Relaxed structures from a DFT study of K on Ga's site in GaN (P63mc)

They can include metastable forms and reference structures, such as a clean host or a free molecule. Learned potentials proposed many of the starting structures, and made any amorphous part.

A periodic cell (Ga149KN150, net moment 2 μB), relaxed in DD-r2SCAN (18.4% exact exchange):
300
Lattice="15.8551 0 0 -7.9275 13.7309 0 0 0 15.4707" pbc="T T T"
Ga -0.001 1.827 0.001
Ga 3.171 1.827 0.001
Ga 6.342 1.828 0.001
Ga 9.512 1.829 0.001
Ga 12.683 1.828 0.001
Ga -1.577 4.567 0.008
Ga 1.585 4.571 0.033
Ga 4.747 4.567 0.008
Ga 7.926 4.573 0.001
Ga 11.098 4.573 0.001
Ga -3.178 7.323 0.01
Ga 6.347 7.323 0.01
Ga 9.512 7.323 0.005
Ga -4.76 10.07 0
Ga -1.594 10.071 0.012
Ga 1.585 10.063 0.017
Ga 4.763 10.071 0.012
Ga 7.929 10.07 0
Ga -3.174 12.814 0.006
Ga -0.001 12.814 0.002
Ga 3.17 12.814 0.002
Ga 6.343 12.814 0.006
Ga -0.001 7.314 0.059
Ga 3.17 7.314 0.059
N -0.005 1.821 1.947
N 3.174 1.821 1.947
N 6.344 1.828 1.945
N 9.512 1.829 1.945
N 12.681 1.828 1.945
N 7.929 4.575 1.944
N 11.096 4.575 1.944
N 9.512 7.323 1.946
N -4.759 10.069 1.943
N 7.928 10.069 1.943
N -6.343 12.812 1.942
N -3.172 12.813 1.947
N 0 12.815 1.945
N 3.17 12.815 1.945
N 6.342 12.813 1.947
N 1.585 4.536 1.995
N -1.587 4.576 1.954
N 4.757 4.576 1.954
N -3.18 7.322 1.95
N -0.037 7.342 2.004
N 3.206 7.342 2.004
N 6.349 7.322 1.95
N -1.59 10.074 1.951
N 1.585 10.067 1.957
N 4.76 10.074 1.951
Ga 1.585 6.401 2.532
Ga 1.585 0.913 2.576
Ga 4.757 0.913 2.578
Ga 7.927 0.915 2.579
Ga 11.097 0.915 2.579
Ga 14.268 0.913 2.578
Ga -0.003 3.649 2.593
Ga 3.172 3.649 2.593
Ga 6.343 3.659 2.577
Ga 9.512 3.659 2.578
Ga 12.682 3.659 2.577
Ga -1.599 6.405 2.6
Ga 4.768 6.405 2.6
Ga 7.931 6.404 2.579
Ga 11.094 6.404 2.579
Ga -3.175 9.154 2.58
Ga -0.008 9.161 2.602
Ga 3.178 9.161 2.602
Ga 6.345 9.154 2.58
Ga 9.512 9.154 2.578
Ga -4.759 11.9 2.578
Ga -1.588 11.904 2.58
Ga 1.585 11.902 2.579
Ga 4.757 11.904 2.58
Ga 7.929 11.9 2.578
N 1.585 0.912 4.52
N 4.758 0.914 4.522
N 7.928 0.915 4.522
N 11.097 0.915 4.522
N 14.267 0.914 4.522
N -0.006 3.656 4.537
N 3.176 3.656 4.537
N 6.347 3.658 4.52
N 9.512 3.66 4.522
N 12.677 3.658 4.52
N -1.595 6.405 4.542
N 1.585 6.408 4.512
N 4.764 6.405 4.542
N 7.93 6.405 4.522
N 11.094 6.405 4.522
N -3.176 9.156 4.522
N -0.003 9.162 4.543
N 3.173 9.162 4.543
N 6.345 9.156 4.522
N 9.512 9.154 4.522
N -4.758 11.9 4.522
N -1.587 11.904 4.523
N 1.585 11.907 4.521
N 4.756 11.904 4.523
N 7.928 11.9 4.522
Ga 1.585 4.581 5.147
Ga 0.005 7.318 5.149
Ga 3.165 7.318 5.149
Ga 0 1.825 5.156
Ga 3.17 1.825 5.156
Ga 6.342 1.829 5.155
Ga 9.512 1.83 5.156
Ga 12.683 1.829 5.155
Ga -1.593 4.569 5.153
Ga 4.762 4.569 5.153
Ga 7.928 4.575 5.155
Ga 11.097 4.575 5.155
Ga -3.179 7.325 5.154
Ga 6.349 7.325 5.154
Ga 9.512 7.323 5.155
Ga -4.76 10.071 5.156
Ga -1.594 10.075 5.155
Ga 1.585 10.079 5.153
Ga 4.764 10.075 5.155
Ga 7.929 10.071 5.156
Ga -6.343 12.817 5.157
Ga -3.174 12.817 5.155
Ga -0.001 12.818 5.155
Ga 3.171 12.818 5.155
Ga 6.343 12.817 5.155
N 0 1.824 7.095
N 3.17 1.824 7.096
N 6.342 1.83 7.099
N 9.512 1.831 7.101
N 12.682 1.83 7.099
N -1.595 4.57 7.09
N 1.585 4.58 7.102
N 4.765 4.57 7.09
N 7.928 4.576 7.1
N 11.096 4.576 7.1
N -3.183 7.329 7.095
N -0.001 7.323 7.109
N 3.17 7.323 7.109
N 6.353 7.329 7.095
N 9.512 7.325 7.098
N -4.76 10.072 7.101
N -1.597 10.077 7.096
N 1.585 10.083 7.091
N 4.767 10.077 7.096
N 7.929 10.072 7.101
N -6.343 12.817 7.101
N -3.174 12.818 7.098
N -0.001 12.818 7.1
N 3.171 12.818 7.1
N 6.344 12.818 7.098
Ga 1.585 0.917 7.738
Ga 4.755 0.917 7.734
Ga 7.926 0.917 7.734
Ga 11.098 0.917 7.734
Ga 14.27 0.917 7.734
Ga -0.007 3.656 7.718
Ga 3.177 3.656 7.718
Ga 6.345 3.658 7.735
Ga 9.512 3.661 7.734
Ga 12.68 3.658 7.735
Ga -1.604 6.399 7.701
Ga 1.585 6.402 7.74
Ga 4.774 6.399 7.701
Ga 7.932 6.406 7.73
Ga 11.093 6.406 7.73
Ga -3.177 9.157 7.732
Ga -0.004 9.172 7.7
Ga 3.174 9.172 7.7
Ga 6.347 9.157 7.732
Ga 9.512 9.155 7.733
Ga -4.759 11.903 7.734
Ga -1.59 11.908 7.73
Ga 1.585 11.909 7.733
Ga 4.759 11.908 7.73
Ga 7.928 11.903 7.734
N -0.022 3.653 9.646
N 3.192 3.653 9.646
N -1.617 6.396 9.64
N 4.787 6.396 9.64
N -0.007 9.189 9.641
N 3.176 9.189 9.641
N 1.585 0.92 9.681
N 4.759 0.915 9.675
N 7.928 0.916 9.678
N 11.097 0.916 9.678
N 14.266 0.915 9.675
N 6.347 3.659 9.68
N 9.512 3.66 9.679
N 12.678 3.659 9.68
N 1.585 6.418 9.736
N 7.935 6.404 9.674
N 11.09 6.404 9.674
N -3.174 9.155 9.678
N 6.344 9.155 9.678
N 9.512 9.154 9.678
N -4.758 11.902 9.678
N -1.589 11.911 9.673
N 1.585 11.906 9.681
N 4.758 11.911 9.673
N 7.928 11.902 9.678
Ga -0.053 7.351 10.189
Ga 3.222 7.351 10.189
Ga -0.005 1.833 10.32
Ga 3.174 1.833 10.32
Ga 6.341 1.829 10.312
Ga 9.512 1.831 10.311
Ga 12.684 1.829 10.312
Ga 1.585 4.51 10.315
Ga -1.586 4.571 10.303
Ga 4.755 4.571 10.303
Ga 7.929 4.574 10.313
Ga 11.096 4.574 10.313
Ga -3.188 7.322 10.303
Ga 6.357 7.322 10.303
Ga 9.512 7.324 10.309
Ga -4.761 10.074 10.312
Ga -1.597 10.087 10.3
Ga 1.585 10.074 10.293
Ga 4.767 10.087 10.3
Ga 7.931 10.074 10.312
Ga -6.343 12.822 10.314
Ga -3.176 12.822 10.311
Ga -0.003 12.82 10.31
Ga 3.173 12.82 10.31
Ga 6.345 12.822 10.311
N -0.423 7.562 12.095
N 3.592 7.562 12.095
N 1.585 4.269 12.158
N -1.626 10.115 12.248
N 4.795 10.115 12.248
N -0.033 1.777 12.258
N 3.203 1.777 12.258
N 6.348 1.823 12.258
N 9.512 1.828 12.256
N 12.677 1.823 12.258
N -1.587 4.572 12.255
N 4.756 4.572 12.255
N 7.929 4.572 12.259
N 11.096 4.572 12.259
N -3.226 7.33 12.251
N 6.395 7.33 12.251
N 9.512 7.327 12.253
N -4.765 10.074 12.256
N 1.585 10.055 12.253
N 7.935 10.074 12.256
N -6.343 12.81 12.257
N -3.175 12.812 12.254
N 0 12.814 12.258
N 3.17 12.814 12.258
N 6.344 12.812 12.254
K 1.585 6.578 12.772
Ga 1.585 0.917 12.883
Ga 4.766 0.9 12.898
Ga 7.931 0.917 12.893
Ga 11.094 0.916 12.893
Ga 14.258 0.9 12.898
Ga 0.01 3.617 12.891
Ga 3.16 3.617 12.891
Ga 6.343 3.649 12.892
Ga 12.681 3.649 12.892
Ga 9.512 3.654 12.893
Ga -1.699 6.369 12.922
Ga 4.868 6.369 12.922
Ga 7.954 6.4 12.897
Ga 11.07 6.4 12.897
Ga -3.19 9.161 12.892
Ga 6.36 9.161 12.892
Ga 9.512 9.156 12.891
Ga -0.049 9.268 12.924
Ga 3.219 9.268 12.924
Ga -4.761 11.904 12.891
Ga -1.6 11.929 12.898
Ga 1.585 11.913 12.893
Ga 4.77 11.929 12.898
Ga 7.93 11.904 12.891
N 1.585 0.912 14.834
N 4.762 0.908 14.842
N 7.929 0.912 14.837
N 11.096 0.912 14.837
N 14.263 0.908 14.842
N -0.004 3.651 14.843
N 3.174 3.651 14.843
N 6.341 3.659 14.837
N 9.512 3.658 14.836
N 12.683 3.659 14.837
N -1.592 6.405 14.845
N 4.761 6.405 14.845
N 7.93 6.405 14.839
N 11.094 6.405 14.839
N -3.173 9.152 14.837
N -0.004 9.153 14.844
N 3.174 9.153 14.844
N 6.342 9.152 14.837
N 9.512 9.151 14.836
N -4.756 11.898 14.836
N -1.586 11.9 14.84
N 1.585 11.893 14.836
N 4.756 11.9 14.84
N 7.926 11.898 14.836
N 1.585 6.406 15.173
Ga -6.343 12.817 15.468

A periodic cell (Ga149KN150, charge -1, net moment 1 μB), relaxed in DD-r2SCAN (18.4% exact exchange):
300
Lattice="15.8551 0 0 -7.9275 13.7309 0 0 0 15.4707" pbc="T T T"
Ga 3.173 1.836 0.002
Ga 6.343 1.832 0.001
Ga 9.509 1.831 -0.001
Ga 12.683 1.834 -0.001
Ga -1.586 4.578 0.001
Ga 1.582 4.585 0.009
Ga 4.759 4.58 0.007
Ga 7.926 4.574 -0.001
Ga -3.171 7.323 0.001
Ga 9.515 7.321 -0.001
Ga -1.581 10.063 0.009
Ga -6.335 12.82 0
Ga -3.166 12.815 0.002
Ga 0.004 12.817 0.007
N 3.165 6.962 1.82
N 1.269 10.246 1.82
N 5.212 10.333 1.759
N 0.001 1.827 1.941
N 3.171 1.825 1.944
N 6.339 1.83 1.942
N 9.512 1.837 1.945
N 12.679 1.832 1.946
N 1.546 4.516 1.946
N 4.793 4.513 1.944
N -1.598 4.572 1.946
N 7.932 4.573 1.945
N 11.095 4.575 1.943
N -3.182 7.316 1.946
N -0.01 7.318 1.94
N 6.336 7.324 1.939
N 9.511 7.319 1.946
N -4.76 10.073 1.941
N -1.658 10.066 1.946
N 7.993 10.08 1.934
N -6.332 12.822 1.943
N -3.176 12.819 1.944
N 3.168 12.811 1.939
N -0.037 12.879 1.944
N 6.384 12.867 1.934
K 3.322 9.241 2.519
Ga 1.589 0.92 2.576
Ga 4.757 0.916 2.575
Ga 7.916 0.936 2.585
Ga 11.089 0.917 2.577
Ga 14.279 0.946 2.583
Ga -0.017 3.647 2.583
Ga 6.354 3.642 2.585
Ga 3.167 3.665 2.566
Ga 9.515 3.663 2.579
Ga 12.677 3.664 2.579
Ga -1.585 6.408 2.576
Ga 1.581 6.369 2.566
Ga 4.741 6.35 2.569
Ga 7.924 6.399 2.577
Ga 11.096 6.401 2.579
Ga -3.192 9.147 2.583
Ga 6.464 9.127 2.599
Ga 9.544 9.147 2.583
Ga -0.036 9.17 2.566
Ga -4.751 11.901 2.576
Ga -1.585 11.896 2.566
Ga 1.528 11.916 2.569
Ga 7.946 11.911 2.576
Ga 4.794 12.02 2.599
N 1.582 0.915 4.523
N 4.755 0.915 4.523
N 7.925 0.922 4.531
N 11.096 0.911 4.523
N 14.267 0.916 4.527
N -0.011 3.654 4.529
N 3.168 3.66 4.52
N 6.346 3.657 4.531
N 9.512 3.661 4.524
N 12.678 3.659 4.524
N -1.591 6.405 4.524
N 1.577 6.398 4.526
N 4.755 6.399 4.525
N 7.922 6.408 4.523
N 11.093 6.404 4.524
N -3.183 9.149 4.529
N -0.013 9.153 4.526
N 6.342 9.155 4.525
N 9.512 9.152 4.527
N -4.759 11.898 4.523
N -1.589 11.899 4.52
N 1.577 11.904 4.525
N 4.758 11.9 4.525
N 7.926 11.9 4.522
N 3.166 9.152 4.927
Ga -0.001 1.83 5.161
Ga 3.17 1.833 5.152
Ga 6.339 1.83 5.162
Ga 9.51 1.83 5.158
Ga 12.679 1.829 5.157
Ga -1.589 4.577 5.156
Ga 1.58 4.576 5.153
Ga 4.754 4.575 5.155
Ga 7.925 4.576 5.158
Ga 11.096 4.576 5.158
Ga -3.173 7.32 5.156
Ga 0.004 7.326 5.152
Ga 3.162 7.312 5.197
Ga 6.326 7.317 5.16
Ga 9.509 7.32 5.157
Ga -4.758 10.069 5.161
Ga -1.589 10.066 5.153
Ga 1.571 10.068 5.197
Ga 4.755 10.069 5.224
Ga 7.93 10.07 5.164
Ga -6.34 12.817 5.155
Ga -3.17 12.814 5.152
Ga -0.004 12.815 5.155
Ga 3.158 12.806 5.16
Ga 6.343 12.818 5.164
N -0.001 1.828 7.104
N 3.169 1.828 7.099
N 6.339 1.829 7.105
N 9.512 1.832 7.102
N 12.682 1.831 7.101
N -1.59 4.574 7.102
N 1.578 4.566 7.102
N 4.759 4.567 7.103
N 7.928 4.576 7.102
N 11.096 4.576 7.103
N -3.176 7.321 7.102
N -0.004 7.321 7.106
N 6.34 7.323 7.108
N 9.512 7.322 7.101
N -4.76 10.071 7.104
N -1.599 10.069 7.102
N 7.935 10.069 7.106
N -6.342 12.816 7.1
N -3.175 12.816 7.099
N -0.008 12.824 7.103
N 3.17 12.814 7.108
N 6.345 12.822 7.106
N 3.168 7.272 7.158
N 1.539 10.093 7.158
N 4.799 10.094 7.167
Ga 1.586 0.916 7.734
Ga 4.754 0.914 7.734
Ga 7.924 0.917 7.735
Ga 11.096 0.915 7.733
Ga 14.269 0.92 7.735
Ga -0.004 3.659 7.733
Ga 3.168 3.66 7.731
Ga 6.341 3.658 7.735
Ga 9.512 3.661 7.736
Ga 12.682 3.662 7.735
Ga -1.587 6.407 7.731
Ga 1.577 6.395 7.75
Ga 7.926 6.406 7.733
Ga 11.097 6.406 7.735
Ga -3.175 9.153 7.733
Ga -0.016 9.153 7.75
Ga 3.164 9.15 7.66
Ga 9.516 9.152 7.735
Ga -4.757 11.901 7.734
Ga -1.588 11.899 7.731
Ga 7.929 11.901 7.734
Ga 4.757 6.395 7.752
Ga 6.353 9.152 7.758
Ga 1.574 11.908 7.752
Ga 4.76 11.911 7.758
N 1.586 0.916 9.679
N 4.755 0.915 9.68
N 7.926 0.918 9.679
N 11.097 0.922 9.676
N 14.269 0.92 9.679
N -0.004 3.66 9.678
N 3.17 3.658 9.676
N 6.343 3.66 9.679
N 9.513 3.662 9.68
N 12.682 3.662 9.679
N -1.593 6.404 9.675
N 1.577 6.401 9.692
N 4.763 6.401 9.694
N 7.933 6.404 9.676
N 11.097 6.406 9.679
N -3.175 9.152 9.678
N -0.011 9.15 9.692
N 3.171 9.154 9.654
N 6.351 9.151 9.699
N 9.516 9.152 9.679
N -4.757 11.901 9.679
N -1.589 11.901 9.676
N 1.582 11.909 9.694
N 4.758 11.91 9.699
N 7.931 11.902 9.677
Ga 0.001 1.833 10.312
Ga 3.171 1.832 10.314
Ga 6.341 1.831 10.313
Ga 9.511 1.831 10.313
Ga 12.682 1.832 10.312
Ga -1.587 4.577 10.312
Ga 1.584 4.572 10.312
Ga 4.755 4.571 10.313
Ga 7.927 4.576 10.313
Ga 11.097 4.577 10.314
Ga -3.172 7.322 10.312
Ga -0.008 7.319 10.31
Ga 3.169 7.332 10.299
Ga 6.347 7.316 10.31
Ga 9.513 7.321 10.312
Ga -4.755 10.069 10.312
Ga -1.59 10.071 10.312
Ga 1.592 10.063 10.299
Ga 4.745 10.063 10.301
Ga 7.935 10.072 10.311
Ga -6.34 12.817 10.313
Ga -3.17 12.816 10.314
Ga -0.006 12.818 10.313
Ga 3.167 12.824 10.31
Ga 6.348 12.821 10.311
N -0.01 7.318 12.244
N 6.352 7.316 12.245
N 3.169 12.828 12.245
N 0.002 1.833 12.255
N 3.172 1.831 12.258
N 6.341 1.831 12.256
N 9.512 1.832 12.257
N 12.683 1.833 12.256
N -1.587 4.576 12.256
N 1.586 4.569 12.251
N 4.756 4.569 12.252
N 7.928 4.576 12.257
N 11.098 4.577 12.258
N -3.173 7.323 12.256
N 3.17 7.327 12.252
N 9.514 7.322 12.256
N -4.754 10.071 12.255
N -1.593 10.074 12.251
N 1.588 10.068 12.252
N 4.756 10.07 12.258
N 7.941 10.076 12.251
N -6.338 12.818 12.257
N -3.17 12.817 12.258
N -0.008 12.82 12.252
N 6.354 12.824 12.251
Ga 1.587 0.919 12.892
Ga 4.757 0.916 12.893
Ga 7.926 0.915 12.893
Ga 11.097 0.919 12.893
Ga 14.272 0.923 12.888
Ga 0.001 3.664 12.893
Ga 3.17 3.664 12.897
Ga 6.341 3.661 12.893
Ga 9.512 3.661 12.892
Ga 12.684 3.663 12.892
Ga -1.587 6.408 12.894
Ga 1.577 6.405 12.872
Ga 4.76 6.404 12.873
Ga 7.93 6.405 12.893
Ga 11.1 6.408 12.892
Ga -0.007 9.149 12.872
Ga 6.357 9.147 12.855
Ga -3.169 9.154 12.893
Ga 3.165 9.151 12.906
Ga 9.52 9.153 12.888
Ga -4.753 11.901 12.892
Ga -1.585 11.899 12.897
Ga 1.584 11.906 12.873
Ga 4.758 11.917 12.855
Ga 7.933 11.904 12.889
N 1.587 0.918 14.836
N 4.757 0.916 14.836
N 7.926 0.92 14.832
N 11.099 0.922 14.837
N 14.272 0.928 14.83
N -0.004 3.662 14.832
N 3.17 3.665 14.839
N 6.345 3.659 14.832
N 9.513 3.662 14.836
N 12.682 3.662 14.836
N -1.593 6.404 14.836
N 1.56 6.397 14.796
N 4.781 6.396 14.798
N 7.933 6.405 14.837
N 11.098 6.406 14.836
N -0.022 9.138 14.796
N 6.378 9.143 14.792
N -3.173 9.151 14.832
N 9.525 9.15 14.83
N -4.754 11.901 14.836
N -1.583 11.898 14.839
N 1.587 11.928 14.798
N 4.765 11.938 14.792
N 7.932 11.903 14.835
N 3.179 9.159 14.878
Ga 4.801 10.096 15.339
Ga 0.003 1.838 15.469
Ga 11.098 4.577 15.469
Ga 0.002 7.325 15.466
Ga 3.167 7.266 15.462
Ga 6.338 7.32 15.456
Ga -4.749 10.069 15.469
Ga 1.534 10.095 15.462
Ga 7.946 10.069 15.457
Ga 3.166 12.814 15.456
Ga 6.35 12.832 15.457

A periodic cell (Ga149KN150, charge -2), relaxed in DD-r2SCAN (18.4% exact exchange):
300
Lattice="15.8551 0 0 -7.9275 13.7309 0 0 0 15.4707" pbc="T T T"
Ga -0.003 1.832 0.002
Ga 3.17 1.834 0.004
Ga 6.343 1.832 0.002
Ga 9.511 1.83 0.001
Ga 12.684 1.83 0.001
Ga -1.585 4.577 0.001
Ga 1.583 4.586 0.008
Ga 4.758 4.586 0.008
Ga 7.925 4.577 0.001
Ga 11.098 4.577 -0.001
Ga -3.171 7.325 0.001
Ga 9.512 7.325 0.001
Ga -4.757 10.067 0.002
Ga -1.58 10.063 0.008
Ga 7.921 10.063 0.008
Ga -6.346 12.814 0.004
Ga -3.169 12.814 0.004
Ga 0.008 12.813 0.008
Ga 6.333 12.813 0.008
N 3.17 6.909 1.788
N 1.226 10.276 1.788
N 5.114 10.276 1.788
N 0.001 1.83 1.943
N 3.17 1.823 1.946
N 6.34 1.83 1.943
N 9.515 1.84 1.947
N 12.68 1.84 1.947
N 1.542 4.507 1.945
N 4.798 4.507 1.945
N -1.596 4.575 1.947
N 7.937 4.575 1.947
N 11.098 4.577 1.943
N -3.178 7.316 1.947
N -0.004 7.321 1.938
N 6.344 7.321 1.938
N 9.519 7.316 1.947
N -4.757 10.071 1.943
N -1.668 10.068 1.945
N 8.009 10.068 1.945
N -6.336 12.819 1.946
N -3.178 12.819 1.946
N 3.17 12.819 1.938
N -0.041 12.888 1.945
N 6.381 12.888 1.945
Ga 1.584 0.916 2.574
Ga 4.757 0.916 2.574
Ga 7.92 0.941 2.583
Ga 11.098 0.908 2.574
Ga 14.276 0.941 2.583
Ga -0.019 3.643 2.583
Ga 6.36 3.643 2.583
Ga 3.17 3.666 2.563
Ga 9.517 3.665 2.579
Ga 12.678 3.665 2.579
Ga -1.58 6.411 2.574
Ga 1.586 6.357 2.555
Ga 4.755 6.357 2.555
Ga 7.921 6.411 2.574
Ga 11.098 6.402 2.579
Ga -3.197 9.148 2.583
Ga 9.538 9.148 2.583
Ga -0.045 9.181 2.555
K 3.17 9.154 2.627
Ga 6.385 9.181 2.555
Ga -4.757 11.899 2.574
Ga -1.583 11.898 2.563
Ga 1.54 11.925 2.555
Ga 4.801 11.925 2.555
Ga 7.923 11.898 2.563
N 1.584 0.916 4.523
N 4.757 0.916 4.523
N 7.927 0.925 4.531
N 11.098 0.915 4.524
N 14.269 0.925 4.531
N -0.009 3.657 4.531
N 3.17 3.661 4.519
N 6.349 3.657 4.531
N 9.515 3.663 4.526
N 12.681 3.663 4.526
N -1.586 6.408 4.524
N 1.584 6.401 4.52
N 4.757 6.401 4.52
N 7.927 6.408 4.524
N 11.098 6.405 4.526
N -3.18 9.15 4.531
N 9.52 9.15 4.531
N -0.007 9.156 4.52
N 6.347 9.156 4.52
N -4.757 11.899 4.523
N -1.587 11.901 4.519
N 1.58 11.904 4.52
N 4.761 11.904 4.52
N 7.927 11.901 4.519
Ga 3.17 1.833 5.15
Ga 0.011 7.33 5.148
Ga 6.33 7.33 5.148
N 3.17 9.154 5.053
Ga -6.345 12.814 5.15
Ga -3.17 12.814 5.15
Ga 3.17 12.803 5.148
Ga 0 1.831 5.161
Ga 6.341 1.831 5.161
Ga 9.515 1.83 5.156
Ga 12.681 1.83 5.156
Ga -1.587 4.579 5.156
Ga 1.582 4.578 5.15
Ga 4.758 4.578 5.15
Ga 7.928 4.579 5.156
Ga 11.098 4.577 5.158
Ga -3.17 7.321 5.156
Ga 3.17 7.3 5.215
Ga 9.511 7.321 5.156
Ga -4.757 10.07 5.161
Ga -1.586 10.067 5.15
Ga 1.565 10.081 5.215
Ga 4.776 10.081 5.215
Ga 7.927 10.067 5.15
Ga 0.002 12.817 5.15
Ga 6.339 12.817 5.15
N 0.001 1.83 7.105
N 3.17 1.828 7.099
N 6.339 1.83 7.105
N 9.512 1.834 7.102
N 12.683 1.834 7.102
N -1.589 4.576 7.102
N 1.578 4.564 7.101
N 4.763 4.564 7.101
N 7.93 4.576 7.102
N 11.098 4.577 7.104
N -3.174 7.322 7.102
N -0.002 7.323 7.104
N 6.342 7.323 7.104
N 9.515 7.322 7.102
N -4.757 10.072 7.105
N -1.601 10.07 7.101
N 7.942 10.07 7.101
N -6.34 12.817 7.099
N -3.174 12.817 7.099
N -0.009 12.828 7.101
N 3.17 12.817 7.104
N 6.349 12.828 7.101
N 3.17 7.252 7.17
N 1.523 10.105 7.17
N 4.818 10.105 7.17
Ga 3.17 9.154 7.604
Ga 1.586 0.915 7.733
Ga 4.754 0.915 7.733
Ga 7.925 0.919 7.733
Ga 11.098 0.915 7.73
Ga 14.271 0.919 7.733
Ga -0.003 3.658 7.733
Ga 3.17 3.661 7.728
Ga 6.343 3.658 7.733
Ga 9.513 3.662 7.736
Ga 12.683 3.662 7.736
Ga -1.585 6.408 7.73
Ga 7.926 6.408 7.73
Ga 11.098 6.407 7.736
Ga -3.176 9.154 7.733
Ga 9.516 9.154 7.733
Ga -4.757 11.902 7.733
Ga -1.587 11.901 7.728
Ga 7.927 11.901 7.728
Ga 1.576 6.392 7.754
Ga 4.765 6.392 7.754
Ga -0.019 9.154 7.754
Ga 6.36 9.154 7.754
Ga 1.575 11.916 7.754
Ga 4.765 11.916 7.754
N 3.17 9.154 9.628
N 1.586 0.915 9.679
N 4.755 0.915 9.679
N 7.926 0.919 9.678
N 11.098 0.924 9.674
N 14.27 0.919 9.678
N -0.004 3.659 9.678
N 3.17 3.658 9.674
N 6.344 3.659 9.678
N 9.513 3.662 9.68
N 12.682 3.662 9.68
N -1.594 6.404 9.674
N 1.574 6.399 9.694
N 4.766 6.399 9.694
N 7.934 6.404 9.674
N 11.098 6.407 9.68
N -0.014 9.149 9.694
N 6.354 9.149 9.694
N -3.175 9.153 9.678
N 9.516 9.153 9.678
N -4.757 11.901 9.679
N -1.59 11.902 9.674
N 1.582 11.914 9.694
N 4.758 11.914 9.694
N 7.93 11.902 9.674
Ga -0.001 1.831 10.314
Ga 3.17 1.831 10.315
Ga 6.341 1.831 10.314
Ga 9.512 1.831 10.313
Ga 12.683 1.831 10.313
Ga -1.586 4.577 10.313
Ga 1.585 4.572 10.314
Ga 4.756 4.572 10.314
Ga 7.927 4.577 10.313
Ga 11.098 4.577 10.315
Ga -3.172 7.323 10.313
Ga -0.008 7.319 10.311
Ga 3.17 7.339 10.288
Ga 6.349 7.319 10.311
Ga 9.513 7.323 10.313
Ga -4.757 10.069 10.314
Ga -1.591 10.072 10.314
Ga 1.598 10.062 10.288
Ga 4.742 10.062 10.288
Ga 7.932 10.072 10.314
Ga -6.343 12.815 10.315
Ga -3.171 12.815 10.315
Ga -0.006 12.818 10.314
Ga 3.17 12.824 10.311
Ga 6.346 12.818 10.314
N 1.585 4.566 12.25
N 4.755 4.566 12.25
N -0.012 7.317 12.241
N 3.17 7.326 12.24
N 6.352 7.317 12.241
N -1.596 10.075 12.25
N 1.587 10.068 12.24
N 4.754 10.068 12.24
N 7.936 10.075 12.25
N -0.011 12.821 12.25
N 3.17 12.828 12.241
N 6.351 12.821 12.25
N 0 1.83 12.256
N 3.17 1.83 12.259
N 6.341 1.83 12.256
N 9.512 1.832 12.256
N 12.684 1.832 12.256
N -1.587 4.576 12.256
N 7.928 4.576 12.256
N 11.098 4.577 12.259
N -3.173 7.323 12.256
N 9.514 7.323 12.256
N -4.757 10.07 12.256
N -6.342 12.816 12.259
N -3.173 12.816 12.259
Ga 1.585 0.916 12.895
Ga 4.756 0.916 12.895
Ga 7.926 0.915 12.895
Ga 11.098 0.916 12.896
Ga 14.269 0.915 12.895
Ga 0 3.662 12.895
Ga 3.17 3.663 12.898
Ga 6.34 3.662 12.895
Ga 9.511 3.661 12.894
Ga 12.685 3.661 12.894
Ga -1.586 6.408 12.896
Ga 1.58 6.406 12.868
Ga 4.761 6.406 12.868
Ga 7.927 6.408 12.896
Ga 11.098 6.409 12.894
Ga -3.171 9.155 12.895
Ga -0.005 9.151 12.868
Ga 3.17 9.154 12.907
Ga 6.345 9.151 12.868
Ga 9.512 9.155 12.895
Ga -4.757 11.9 12.895
Ga -1.585 11.9 12.898
Ga 1.586 11.905 12.868
Ga 4.755 11.905 12.868
Ga 7.926 11.9 12.898
N 1.585 0.915 14.837
N 4.756 0.915 14.837
N 7.926 0.921 14.833
N 11.098 0.925 14.836
N 14.27 0.921 14.833
N -0.005 3.658 14.833
N 3.17 3.663 14.839
N 6.345 3.658 14.833
N 9.513 3.662 14.836
N 12.682 3.662 14.836
N -1.594 6.403 14.836
N 1.557 6.393 14.788
N 4.783 6.393 14.788
N 7.935 6.403 14.836
N 11.098 6.407 14.836
N -0.027 9.138 14.788
N 6.368 9.138 14.788
N -3.177 9.152 14.833
N 9.517 9.152 14.833
N -4.757 11.9 14.837
N -1.585 11.9 14.839
N 1.585 11.931 14.788
N 4.755 11.931 14.788
N 7.926 11.9 14.839
N 3.17 9.154 14.856
Ga 3.17 7.278 15.448
Ga 1.546 10.092 15.448
Ga 4.795 10.092 15.448
Ga 0.005 7.327 15.459
Ga 6.335 7.327 15.459
Ga 3.17 12.809 15.459
